Relaxed crystal structures

Th3N4 (I-43d), relaxed in r2SCAN+rVV10:
{"group": "I-43d", "cell": {"a": 7.612}, "sites": [["Th", "12a", 0.375, 0, 0.25], ["N", "16c", 0.0583, 0.0583, 0.0583]]}

Si3N4 (I-43d), relaxed in r2SCAN+rVV10:
{"group": "I-43d", "cell": {"a": 6.434}, "sites": [["Si", "12a", 0.375, 0, 0.25], ["N", "16c", 0.219, 0.219, 0.219]]}

Ge3N4 (I-43d), relaxed in r2SCAN+rVV10:
{"group": "I-43d", "cell": {"a": 6.804}, "sites": [["Ge", "12a", 0.375, 0, 0.25], ["N", "16c", 0.2237, 0.2237, 0.2237]]}
